Relaxed point defects in AgInO2 (R-3m)

Each is one defect in a periodic cell, named by the atoms that it adds and removes. Nearby atoms may have rearranged, and its site needn't be the most stable one. Unless it was free, the lattice is the bulk crystal's, which may come from another functional.

O in place of one In atom (Ag16In15O33, charge -1), loosely relaxed in r2SCAN:
64
Lattice="6.5683 -3.7922 -6.3173 0 7.5844 -6.3173 6.5683 3.7922 6.3173" pbc="T T T"
O 6.601 3.806 -10.575
In 6.567 0.004 -9.462
In 4.976 2.869 -9.496
In 3.294 5.686 -9.468
O 8.207 4.732 -8.457
O 6.594 1.91 -8.405
O 4.955 4.751 -8.409
Ag 8.316 4.797 -6.413
Ag 6.563 1.855 -6.326
Ag 9.823 1.92 -6.314
Ag 4.885 4.745 -6.331
Ag 6.577 7.548 -6.315
O 8.483 4.9 -4.425
O 8.228 -0.969 -4.268
O 6.533 1.769 -4.299
O 3.225 1.858 -4.279
O 4.789 4.764 -4.306
O 11.583 4.769 -4.277
O 3.286 7.597 -4.263
O 9.928 7.647 -4.282
O 4.914 -0.935 -4.236
O 9.81 1.928 -4.211
O 1.641 4.716 -4.235
O 6.577 7.532 -4.215
In 8.126 0.971 -3.279
In 9.863 3.874 -3.284
In 4.922 6.533 -3.27
In 8.291 6.61 -3.288
In 6.569 -1.871 -3.187
In 4.929 1.01 -3.157
In 3.337 3.756 -3.159
In 1.67 6.616 -3.187
In 3.279 9.467 -3.159
In 11.454 0.958 -3.125
In 6.562 9.436 -3.124
O 6.823 3.953 -2.472
O 3.248 -0.049 -2.097
O 6.591 0.014 -2.074
O 9.76 0.053 -2.113
O 1.582 2.83 -2.098
O 11.412 2.88 -2.093
O 6.812 5.385 -2.05
O 3.31 5.691 -2.073
O 9.912 5.724 -2.113
O 4.937 8.413 -2.109
O 8.208 8.445 -2.095
O 8.052 3.258 -2.04
O 4.585 2.645 -1.911
Ag 0.01 0.002 -0.003
Ag 3.271 -0.01 -0.024
Ag 9.826 0.071 -0.036
Ag 1.635 2.821 -0.027
Ag 11.446 2.903 -0.001
Ag 8.109 2.957 0.042
Ag 6.597 5.579 0.039
Ag 9.864 5.698 -0.032
Ag 4.978 8.461 -0.031
Ag 8.238 8.454 -0.001
Ag 4.791 2.759 0.077
O 4.927 2.84 2.146
O 8.175 2.806 2.107
O 6.516 5.672 2.108
In 8.199 4.729 3.172
O 6.535 3.77 4.247

O in place of one In atom (Ag16In15O33, charge -3), relaxed in r2SCAN:
64
Lattice="6.5683 -3.7922 -6.3173 0 7.5844 -6.3173 6.5683 3.7922 6.3173" pbc="T T T"
O 6.567 3.751 -10.586
In 6.563 -0.033 -9.434
O 4.945 4.687 -8.494
O 8.187 4.69 -8.473
O 6.556 1.889 -8.417
Ag 4.782 4.713 -6.449
Ag 8.331 4.731 -6.422
Ag 3.295 7.531 -6.355
Ag 9.823 7.53 -6.354
Ag 6.558 1.809 -6.348
Ag 1.691 4.715 -6.342
Ag 6.573 7.556 -6.34
O 4.566 4.836 -4.474
O 8.528 4.841 -4.437
O 4.919 -0.965 -4.256
O 8.219 -0.971 -4.251
O 6.567 1.672 -4.343
O 3.241 1.834 -4.26
O 9.891 1.831 -4.265
O 3.245 7.577 -4.287
O 6.572 7.561 -4.265
O 9.867 7.577 -4.286
O 1.59 4.683 -4.237
O 11.533 4.677 -4.249
In 4.916 6.526 -3.278
In 8.202 6.528 -3.251
In 6.568 -1.91 -3.21
In 4.97 0.998 -3.176
In 8.164 0.993 -3.177
In 9.78 3.749 -3.183
In 3.353 3.752 -3.177
In 1.645 6.58 -3.196
In 11.476 6.578 -3.214
In 3.276 9.441 -3.203
In 1.672 0.904 -3.094
In 11.46 0.9 -3.103
In 6.571 9.412 -3.145
O 6.452 5.222 -2.505
O 3.311 -0.065 -2.105
O 6.568 -0.064 -2.085
O 9.827 -0.075 -2.105
O 1.64 2.827 -2.07
O 11.491 2.822 -2.075
O 3.272 5.678 -2.093
O 9.856 5.671 -2.098
O 4.88 8.472 -2.143
O 8.269 8.534 -2.13
O 4.707 2.693 -1.989
O 8.431 2.689 -1.991
O 6.713 6.449 -1.624
Ag 4.851 2.776 0.017
Ag 8.279 2.788 0.013
Ag 1.671 2.86 -0.002
Ag 11.465 2.862 -0.008
Ag 3.302 5.653 -0.021
Ag 9.826 5.656 -0.019
Ag 4.893 8.453 -0.036
Ag 6.567 11.289 0
Ag 6.658 5.872 0.266
O 4.946 2.816 2.092
O 8.182 2.831 2.084
O 6.565 5.595 2.246
In 9.859 1.87 3.101
O 6.562 3.717 4.267

O in place of one In atom (Ag16In15O33, charge -2, atomic moments summing to 0.9 μB), loosely relaxed in r2SCAN:
64
Lattice="6.5683 -3.7922 -6.3173 0 7.5844 -6.3173 6.5683 3.7922 6.3173" pbc="T T T"
O 6.574 3.786 -10.577
In 6.562 -0.011 -9.451
In 9.839 5.686 -9.475
O 4.955 4.719 -8.457
O 6.57 1.914 -8.407
O 8.188 4.716 -8.443
Ag 4.885 4.718 -6.399
Ag 8.241 4.726 -6.379
Ag 4.911 -0.919 -6.316
Ag 8.218 -0.926 -6.314
Ag 6.565 1.881 -6.334
Ag 6.57 7.527 -6.333
O 4.587 4.862 -4.423
O 8.488 4.857 -4.387
O 6.565 1.723 -4.328
O 3.24 1.865 -4.263
O 9.889 1.869 -4.264
O 3.221 7.638 -4.285
O 9.919 7.641 -4.288
O 4.91 -0.936 -4.239
O 8.231 -0.937 -4.237
O 1.599 4.714 -4.234
O 11.525 4.715 -4.24
O 6.569 7.52 -4.24
In 4.865 6.598 -3.333
In 8.283 6.614 -3.318
In 3.299 -1.893 -3.166
In 6.573 -1.873 -3.209
In 4.966 1.023 -3.173
In 8.167 1.027 -3.174
In 3.327 3.768 -3.16
In 9.798 3.773 -3.162
In 1.64 6.611 -3.183
In 11.505 6.614 -3.19
In 1.657 0.934 -3.113
In 11.471 0.936 -3.115
In 6.567 9.435 -3.127
O 6.5 4.682 -2.707
O 3.286 -0.042 -2.098
O 6.568 -0.024 -2.078
O 9.844 -0.04 -2.097
O 1.616 2.844 -2.073
O 11.508 2.845 -2.075
O 3.307 5.709 -2.098
O 9.85 5.712 -2.099
O 4.922 8.433 -2.117
O 8.222 8.449 -2.112
O 4.662 2.699 -1.957
O 8.448 2.714 -1.964
O 6.62 5.782 -1.899
Ag 3.236 0.03 -0.037
Ag 9.892 0.036 -0.037
Ag 4.876 2.795 0.043
Ag 8.25 2.796 0.038
Ag 3.326 5.693 -0.019
Ag 9.825 5.698 -0.019
Ag 4.92 8.45 -0.014
Ag 8.222 8.459 -0.008
Ag 6.57 11.341 0.003
Ag 6.608 5.521 0.136
O 4.954 2.819 2.118
O 8.175 2.819 2.114
O 6.564 5.636 2.169
O 6.564 3.745 4.264

Ag in place of one O atom (Ag17In16O31, charge +1), loosely relaxed in r2SCAN:
64
Lattice="6.5683 -3.7922 -6.3173 0 7.5844 -6.3173 6.5683 3.7922 6.3173" pbc="T T T"
In 3.28 5.695 -9.461
In 6.572 -0.023 -9.428
O 8.149 4.738 -8.456
O 6.572 1.929 -8.4
O 4.994 4.75 -8.441
Ag 6.689 -2.712 -6.369
Ag 6.579 1.924 -6.297
Ag 11.302 4.535 -6.317
Ag 1.783 4.59 -6.311
Ag 4.997 4.767 -6.339
Ag 8.148 4.758 -6.348
Ag 6.572 7.58 -6.315
Ag 9.909 7.569 -6.29
Ag 13.043 6.395 -5.301
O 4.932 4.737 -4.251
O 8.209 4.737 -4.253
O 4.888 -0.913 -4.241
O 8.264 -0.897 -4.239
O 3.287 1.893 -4.215
O 6.574 1.895 -4.213
O 9.86 1.892 -4.219
O 1.644 4.718 -4.22
O 11.496 4.722 -4.219
O 3.269 7.582 -4.224
O 6.569 7.615 -4.231
O 9.874 7.573 -4.205
In 6.574 -1.858 -3.265
In 3.317 3.779 -3.15
In 4.944 6.636 -3.184
In 8.189 6.635 -3.18
In 9.863 -1.888 -3.146
In 1.644 0.941 -3.15
In 4.931 0.958 -3.113
In 8.216 0.96 -3.103
In 6.57 3.794 -3.148
In 9.825 3.777 -3.15
In 1.709 6.614 -3.087
In 6.571 9.495 -3.084
In 11.415 6.614 -3.027
O 3.286 -0.002 -2.06
O 6.572 -0.034 -2.082
O 11.477 2.868 -2.055
O 3.317 5.674 -2.057
O 6.567 5.688 -2.078
O 4.901 8.504 -2.063
O 8.235 8.507 -2.059
O 9.864 -0.004 -2.049
O 1.668 2.87 -2.05
O 4.94 2.85 -2.05
O 8.203 2.852 -2.048
O 9.805 5.662 -2.043
Ag 3.243 0.009 0.013
Ag 4.972 2.838 0.031
Ag 8.179 2.837 0.032
Ag 11.319 3.021 0.011
Ag 1.879 3.109 0.015
Ag 3.318 5.69 0.023
Ag 6.569 5.694 0.007
Ag 9.813 5.671 0.033
O 4.942 2.835 2.109
O 8.203 2.83 2.107
O 6.572 5.704 2.092
In 4.936 4.733 3.178
O 6.577 3.83 4.273

Ag in place of one O atom (Ag17In16O31, charge +3), loosely relaxed in r2SCAN:
64
Lattice="6.5683 -3.7922 -6.3173 0 7.5844 -6.3173 6.5683 3.7922 6.3173" pbc="T T T"
O 5.007 4.726 -8.456
O 8.128 4.715 -8.472
O 6.57 1.972 -8.445
Ag 7.045 -2.699 -6.507
Ag 4.908 -0.869 -6.292
Ag 8.443 -0.525 -6.28
Ag 6.568 1.98 -6.312
Ag 11.128 4.352 -6.349
Ag 1.754 4.713 -6.307
Ag 4.978 4.726 -6.339
Ag 8.124 4.722 -6.341
Ag 9.958 7.518 -6.281
Ag 3.224 7.561 -6.311
Ag 12.699 6.356 -5.736
O 4.92 4.737 -4.26
O 8.224 4.735 -4.256
O 4.959 -0.945 -4.219
O 8.201 -0.913 -4.209
O 3.278 1.896 -4.209
O 6.581 1.9 -4.23
O 9.877 1.888 -4.2
O 1.626 4.792 -4.228
O 11.515 4.79 -4.243
O 3.218 7.562 -4.237
O 6.579 7.603 -4.207
O 9.914 7.554 -4.208
In 0.006 3.78 -3.155
In 3.315 3.777 -3.156
In 4.95 6.619 -3.188
In 8.182 6.619 -3.156
In 11.506 0.936 -3.11
In 4.927 0.994 -3.126
In 8.223 0.994 -3.092
In 6.571 3.797 -3.145
In 9.828 3.775 -3.136
In 6.568 9.467 -3.091
In 6.573 -1.725 -3.038
In 1.764 6.575 -3.014
In 11.368 6.578 -2.962
O 3.297 -0.011 -2.065
O 11.505 2.877 -2.052
O 6.561 5.682 -2.068
O 4.867 8.486 -2.088
O 8.257 8.509 -2.057
O 9.856 -0.023 -2.032
O 6.566 0.092 -2.009
O 1.65 2.887 -2.048
O 4.934 2.865 -2.048
O 8.211 2.867 -2.042
O 3.354 5.645 -2.021
O 9.775 5.637 -2.019
Ag 4.981 2.864 0.034
Ag 8.179 2.872 0.034
Ag 6.569 5.644 0.015
Ag 9.786 5.641 0.05
Ag 6.569 0.082 0.054
Ag 3.371 5.628 0.052
O 4.947 2.843 2.118
O 8.199 2.828 2.111
O 6.571 5.687 2.108
In 3.29 1.903 3.135
In 9.853 1.903 3.142
In 8.219 4.729 3.153
O 6.573 3.78 4.319

Ag in place of one In atom (Ag17In15O32, charge -2), relaxed in r2SCAN:
64
Lattice="6.5683 -3.7922 -6.3173 0 7.5844 -6.3173 6.5683 3.7922 6.3173" pbc="T T T"
O 6.567 3.791 -10.567
O 6.567 1.91 -8.413
O 4.939 4.733 -8.42
O 8.196 4.733 -8.421
Ag 4.832 4.786 -6.353
Ag 8.303 4.787 -6.356
Ag 8.211 -0.939 -6.321
Ag 6.566 1.821 -6.342
Ag 3.285 7.578 -6.322
Ag 9.849 7.58 -6.321
O 6.567 1.681 -4.31
O 3.259 1.88 -4.256
O 9.874 1.88 -4.255
O 4.708 4.859 -4.327
O 8.434 4.864 -4.331
O 6.566 7.608 -4.256
O 4.91 -0.96 -4.239
O 8.223 -0.96 -4.239
O 1.615 4.734 -4.237
O 11.52 4.734 -4.236
O 3.273 7.606 -4.24
O 9.861 7.607 -4.239
In 6.567 -1.887 -3.179
In 1.648 0.951 -3.152
In 4.936 0.969 -3.158
In 8.198 0.969 -3.158
In 11.485 0.95 -3.151
In 3.304 3.789 -3.16
Ag 6.567 3.79 -3.166
In 9.829 3.789 -3.161
In 1.648 6.629 -3.173
In 4.936 6.612 -3.165
In 8.198 6.612 -3.166
In 11.485 6.629 -3.173
In 3.283 9.477 -3.163
In 9.851 9.477 -3.163
In 6.567 9.463 -3.144
O 3.272 -0.029 -2.086
O 6.568 -0.029 -2.068
O 9.861 -0.028 -2.085
O 1.613 2.844 -2.086
O 11.519 2.845 -2.086
O 3.259 5.7 -2.068
O 9.875 5.699 -2.068
O 4.91 8.539 -2.083
O 8.224 8.539 -2.084
O 4.701 2.716 -1.992
O 8.424 2.721 -1.995
O 6.567 5.898 -2.014
Ag 6.567 -0.002 -0.004
Ag 4.833 2.793 0.032
Ag 8.3 2.795 0.031
Ag 11.49 2.855 -0.004
Ag 3.283 5.686 -0.003
Ag 9.851 5.686 -0.003
Ag 6.567 5.756 0.017
Ag 4.921 8.518 -0.001
Ag 8.215 8.516 -0.002
O 4.938 2.846 2.098
O 8.194 2.846 2.097
O 6.565 5.668 2.088
In 6.567 7.581 3.155
O 6.567 3.787 4.242
Ag 6.567 3.79 6.313

Ag in place of one In atom (Ag17In15O32, charge -1, atomic moments summing to 1 μB), loosely relaxed in r2SCAN:
64
Lattice="6.5683 -3.7922 -6.3173 0 7.5844 -6.3173 6.5683 3.7922 6.3173" pbc="T T T"
O 6.575 3.796 -10.561
In 4.935 2.847 -9.473
O 6.581 1.901 -8.393
O 4.938 4.746 -8.395
O 8.208 4.737 -8.434
Ag 8.318 4.799 -6.373
Ag 8.194 -0.943 -6.323
Ag 6.562 1.907 -6.307
Ag 4.92 4.732 -6.31
Ag 3.28 7.564 -6.322
Ag 6.567 7.582 -6.32
O 8.427 4.863 -4.353
O 3.256 1.878 -4.251
O 4.922 -0.936 -4.237
O 8.212 -0.938 -4.242
O 6.542 1.863 -4.24
O 9.856 1.889 -4.244
O 1.649 4.729 -4.238
O 4.878 4.735 -4.244
O 11.539 4.751 -4.239
O 3.293 7.58 -4.241
O 6.565 7.588 -4.244
O 9.885 7.616 -4.239
In 6.566 -1.886 -3.172
In 8.194 0.972 -3.162
In 11.483 0.951 -3.152
Ag 6.567 3.789 -3.163
In 9.844 3.811 -3.192
In 1.65 6.627 -3.171
In 4.94 6.606 -3.162
In 8.223 6.615 -3.191
In 6.567 9.466 -3.152
In 4.91 0.963 -3.132
In 3.29 3.769 -3.132
O 3.249 -0.037 -2.084
O 6.569 -0.009 -2.079
O 9.84 -0.002 -2.082
O 1.594 2.828 -2.086
O 8.256 2.844 -2.081
O 11.485 2.85 -2.087
O 3.278 5.69 -2.079
O 6.591 5.715 -2.084
O 9.877 5.7 -2.072
O 4.922 8.516 -2.082
O 8.212 8.515 -2.087
O 4.706 2.716 -1.972
Ag 9.854 0.013 -0.001
Ag 4.816 2.78 0.048
Ag 8.213 2.847 -0.015
Ag 11.48 2.866 -0.003
Ag 3.283 5.686 -0.003
Ag 6.572 5.67 -0.016
Ag 9.851 5.686 -0.003
Ag 4.939 8.523 -0.001
Ag 8.222 8.506 -0.003
Ag 6.567 11.374 -0.002
O 4.926 2.842 2.109
O 8.195 2.833 2.07
O 6.552 5.677 2.07
In 3.283 1.893 3.154
In 9.851 1.894 3.155
In 8.198 4.73 3.15
In 6.566 7.582 3.154
O 6.559 3.783 4.239

In in place of one O atom (Ag16In17O31, charge +1), loosely relaxed in r2SCAN:
64
Lattice="6.5683 -3.7922 -6.3173 0 7.5844 -6.3173 6.5683 3.7922 6.3173" pbc="T T T"
In 6.569 0.007 -9.447
O 6.57 1.968 -8.428
O 4.974 4.74 -8.412
O 8.167 4.741 -8.412
Ag 6.569 1.949 -6.317
Ag 2.418 4.396 -6.307
Ag 10.67 4.365 -6.308
Ag 5.11 4.804 -6.323
Ag 8 4.812 -6.324
Ag 3.291 7.593 -6.279
Ag 6.567 7.565 -6.34
Ag 9.854 7.589 -6.279
Ag 6.575 -3.218 -5.879
O 4.861 -0.895 -4.243
O 8.282 -0.894 -4.241
O 3.27 1.895 -4.21
O 6.57 1.914 -4.228
O 9.868 1.891 -4.211
O 1.635 4.775 -4.227
O 4.938 4.76 -4.237
O 8.197 4.76 -4.238
O 11.505 4.776 -4.232
O 3.287 7.594 -4.202
O 6.569 7.603 -4.247
O 9.855 7.592 -4.204
In 6.571 -1.908 -3.314
In 3.28 -1.872 -3.133
In 9.863 -1.872 -3.129
In 1.629 0.954 -3.077
In 4.931 0.958 -3.124
In 8.21 0.958 -3.122
In 11.511 0.953 -3.079
In 3.3 3.792 -3.144
In 6.569 3.8 -3.129
In 9.839 3.791 -3.147
In 1.698 6.635 -3.108
In 4.948 6.65 -3.138
In 8.192 6.649 -3.142
In 11.44 6.633 -3.104
O 6.57 -0.055 -2.109
O 1.648 2.885 -2.054
O 4.932 2.853 -2.056
O 8.209 2.854 -2.056
O 11.491 2.884 -2.057
O 3.29 0.009 -2.032
O 9.854 0.009 -2.031
O 3.307 5.677 -2.036
O 6.57 5.695 -2.045
O 9.83 5.677 -2.038
O 4.944 8.546 -2.041
O 8.204 8.543 -2.05
Ag 1.71 2.9 0.012
Ag 4.933 2.862 0.022
Ag 8.208 2.865 0.022
Ag 11.429 2.9 0.009
Ag 3.259 5.518 0.039
Ag 9.872 5.539 0.039
Ag 6.57 5.687 0.044
In 6.532 9.299 -0.006
O 4.928 2.875 2.101
O 8.213 2.877 2.101
O 6.57 5.694 2.129
In 6.572 1.931 3.11
O 6.57 3.79 4.371

In in place of one O atom (Ag16In17O31, charge +3), loosely relaxed in r2SCAN:
64
Lattice="6.5683 -3.7922 -6.3173 0 7.5844 -6.3173 6.5683 3.7922 6.3173" pbc="T T T"
In 3.283 5.674 -9.441
In 9.851 5.673 -9.447
O 5.013 4.693 -8.459
O 8.123 4.694 -8.452
O 6.566 1.945 -8.444
Ag 6.792 -2.17 -6.599
Ag 6.562 1.931 -6.316
Ag 11.327 4.494 -6.296
Ag 1.747 4.599 -6.29
Ag 5 4.702 -6.335
Ag 8.131 4.719 -6.328
Ag 3.266 7.603 -6.283
Ag 6.571 7.588 -6.282
Ag 9.834 7.573 -6.277
O 4.913 -0.946 -4.2
O 8.22 -0.943 -4.194
O 3.27 1.884 -4.206
O 6.568 1.883 -4.229
O 9.872 1.884 -4.208
O 1.642 4.742 -4.209
O 4.916 4.72 -4.248
O 8.218 4.724 -4.241
O 11.487 4.726 -4.215
O 3.244 7.556 -4.198
O 6.572 7.556 -4.219
O 9.88 7.554 -4.194
In 4.948 6.6 -3.163
In 6.57 9.436 -3.194
In 6.568 -1.767 -3.083
In 1.655 0.912 -3.14
In 11.484 0.916 -3.12
In 4.92 0.969 -3.117
In 8.214 0.968 -3.113
In 0 3.766 -3.135
In 3.31 3.761 -3.139
In 6.568 3.783 -3.15
In 9.822 3.761 -3.125
In 8.186 6.598 -3.139
In 1.745 6.561 -3.028
In 11.388 6.559 -3.033
O 3.281 -0.019 -2.041
O 9.854 -0.024 -2.034
O 6.565 0.05 -2.026
O 1.639 2.842 -2.017
O 4.936 2.844 -2.044
O 8.2 2.84 -2.043
O 11.492 2.846 -2.021
O 3.345 5.647 -2.01
O 9.799 5.642 -2.01
O 6.562 5.666 -2.043
O 4.914 8.498 -2.044
O 8.218 8.503 -2.042
Ag 5.023 2.826 0.028
Ag 8.172 2.829 0.029
Ag 6.569 5.63 0.044
Ag 11.172 3.063 0.056
Ag 2.185 3.25 0.075
Ag 3.382 5.748 0.053
Ag 9.797 5.695 0.054
In 6.398 10.449 0.119
O 4.93 2.822 2.108
O 8.21 2.818 2.108
O 6.568 5.649 2.146
O 6.556 3.708 4.358

In in place of one O atom (Ag16In17O31, charge +2, atomic moments summing to 0.8 μB), loosely relaxed in r2SCAN:
64
Lattice="6.5683 -3.7922 -6.3173 0 7.5844 -6.3173 6.5683 3.7922 6.3173" pbc="T T T"
In 6.573 -0.008 -9.448
In 3.288 5.702 -9.432
In 9.861 5.706 -9.436
In 6.57 5.773 -9.293
O 6.574 1.966 -8.451
O 4.944 4.704 -8.372
O 8.205 4.713 -8.367
Ag 4.946 -0.965 -6.268
Ag 8.217 -0.924 -6.271
Ag 9.78 1.755 -6.279
Ag 3.306 1.856 -6.275
Ag 6.567 1.948 -6.342
Ag 1.998 4.459 -6.28
Ag 4.96 4.723 -6.28
Ag 8.144 4.74 -6.276
Ag 6.567 7.546 -6.312
Ag 10.982 4.245 -6.245
Ag 6.687 -3.19 -5.395
O 6.573 1.904 -4.255
O 6.572 7.522 -4.252
O 4.949 -0.965 -4.187
O 8.199 -0.958 -4.19
O 3.269 1.899 -4.214
O 9.865 1.894 -4.219
O 1.669 4.728 -4.201
O 11.481 4.726 -4.19
O 4.923 4.759 -4.207
O 8.221 4.755 -4.205
O 3.309 7.601 -4.183
O 9.847 7.6 -4.192
In 4.925 0.971 -3.168
In 8.216 0.974 -3.153
In 6.572 3.798 -3.155
In 1.648 0.946 -3.107
In 11.498 0.946 -3.126
In 3.297 3.784 -3.114
In 9.849 3.785 -3.098
In 1.7 6.618 -3.133
In 4.947 6.634 -3.104
In 8.202 6.635 -3.106
In 11.442 6.612 -3.133
O 4.938 2.847 -2.087
O 8.207 2.85 -2.081
O 5.023 8.609 -2.052
O 8.13 8.593 -2.065
O 3.298 0.003 -2.044
O 9.854 0.002 -2.049
O 6.57 0.07 -2.045
O 1.637 2.847 -2.027
O 11.51 2.835 -2.028
O 3.296 5.692 -2.025
O 6.571 5.69 -2.03
O 9.842 5.699 -2.024
In 6.387 9.797 -0.584
Ag 3.322 0.036 0.041
Ag 9.829 0.038 0.035
Ag 4.854 2.861 -0.036
Ag 8.304 2.882 -0.03
Ag 6.573 5.665 0.047
O 4.856 2.871 2.025
O 8.301 2.882 2.031
O 6.576 5.677 2.123
In 6.585 1.911 2.788
O 6.565 3.662 4.166

In in place of one Ag atom (Ag15In17O32, charge +2), loosely relaxed in r2SCAN:
64
Lattice="6.5683 -3.7922 -6.3173 0 7.5844 -6.3173 6.5683 3.7922 6.3173" pbc="T T T"
O 6.583 3.817 -10.684
In 6.559 5.699 -9.415
O 6.551 1.923 -8.431
O 4.927 4.708 -8.424
O 8.203 4.728 -8.424
Ag 4.947 -0.979 -6.303
Ag 8.251 -0.82 -6.325
Ag 6.554 1.954 -6.337
Ag 4.933 4.693 -6.334
Ag 8.209 4.731 -6.326
Ag 11.438 4.659 -6.322
Ag 3.27 7.549 -6.335
Ag 9.791 7.558 -6.327
O 8.193 -0.955 -4.273
O 6.563 1.889 -4.255
O 4.92 4.735 -4.258
O 3.257 7.578 -4.282
O 9.836 7.578 -4.254
O 4.93 -0.964 -4.24
O 3.289 1.893 -4.243
O 9.849 1.889 -4.237
O 1.635 4.731 -4.235
O 8.205 4.731 -4.245
O 11.483 4.718 -4.242
O 6.561 7.583 -4.234
In 11.474 0.946 -3.151
In 4.93 0.955 -3.16
In 8.2 0.961 -3.153
In 3.296 3.791 -3.169
In 6.565 3.789 -3.162
In 9.835 3.787 -3.152
In 13.122 3.793 -3.17
In 4.929 6.62 -3.167
In 8.198 6.617 -3.157
In 11.466 6.619 -3.199
In 3.286 9.475 -3.165
In 9.839 9.459 -3.167
In 1.648 6.619 -3.146
In 6.563 9.452 -3.125
O 3.263 -0.008 -2.074
O 6.562 0.006 -2.072
O 9.835 -0.015 -2.087
O 1.633 2.833 -2.059
O 4.918 2.839 -2.069
O 8.204 2.839 -2.07
O 3.283 5.68 -2.078
O 6.557 5.677 -2.073
O 9.852 5.68 -2.082
O 4.903 8.513 -2.085
O 8.209 8.524 -2.062
O 11.507 2.826 -2.047
Ag 6.573 0.019 0.009
In 0.404 0.51 0.005
Ag 8.178 2.833 0.01
Ag 4.977 2.87 0.016
Ag 3.296 5.691 0.002
Ag 6.554 5.657 0.006
Ag 9.852 5.687 -0.008
Ag 8.213 8.502 0.008
O 8.18 2.832 2.102
O 4.954 2.85 2.113
O 6.554 5.671 2.099
In 8.218 4.739 3.091
O 6.589 3.814 4.372

In in place of one Ag atom (Ag15In17O32, charge +1, atomic moments summing to 0.9 μB), loosely relaxed in r2SCAN:
64
Lattice="6.5683 -3.7922 -6.3173 0 7.5844 -6.3173 6.5683 3.7922 6.3173" pbc="T T T"
O 6.565 3.795 -10.618
In 8.207 2.829 -9.457
In 9.849 5.683 -9.473
In 6.559 5.691 -9.421
O 6.552 1.901 -8.412
O 4.917 4.717 -8.408
O 8.205 4.729 -8.401
Ag 4.948 -0.959 -6.312
Ag 8.267 -0.783 -6.32
Ag 6.558 1.918 -6.326
Ag 1.658 4.714 -6.317
Ag 4.921 4.712 -6.326
Ag 8.213 4.735 -6.316
Ag 11.449 4.674 -6.32
Ag 3.294 7.55 -6.327
Ag 9.795 7.567 -6.321
O 3.288 1.891 -4.253
O 3.265 7.576 -4.252
O 4.932 -0.963 -4.237
O 8.198 -0.947 -4.236
O 6.564 1.888 -4.245
O 9.845 1.888 -4.238
O 1.637 4.74 -4.243
O 4.921 4.735 -4.25
O 8.204 4.731 -4.238
O 11.483 4.72 -4.244
O 6.559 7.581 -4.234
O 9.837 7.577 -4.247
In 4.924 0.948 -3.163
In 11.48 0.941 -3.162
In 3.288 3.789 -3.174
In 6.563 3.787 -3.162
In 9.841 3.784 -3.154
In 4.922 6.624 -3.162
In 8.199 6.623 -3.158
In 11.475 6.621 -3.186
In 9.842 9.466 -3.169
In 8.202 0.952 -3.145
In 6.56 9.461 -3.138
O 3.269 -0.008 -2.087
O 6.556 0.004 -2.066
O 9.845 -0.009 -2.078
O 1.64 2.842 -2.087
O 4.919 2.838 -2.078
O 8.203 2.84 -2.074
O 11.501 2.83 -2.069
O 3.28 5.677 -2.076
O 6.558 5.678 -2.08
O 9.85 5.681 -2.085
O 4.909 8.516 -2.08
O 8.209 8.525 -2.073
Ag 6.566 0.014 0.01
In 0.412 0.508 0.002
Ag 8.184 2.83 0.002
Ag 4.951 2.852 0.005
Ag 3.288 5.682 0.002
Ag 6.551 5.674 -0.003
Ag 9.856 5.686 -0.013
O 4.934 2.839 2.093
O 8.189 2.83 2.085
O 6.555 5.675 2.081
In 8.212 4.736 3.1
In 6.56 7.581 3.142
O 6.569 3.791 4.301
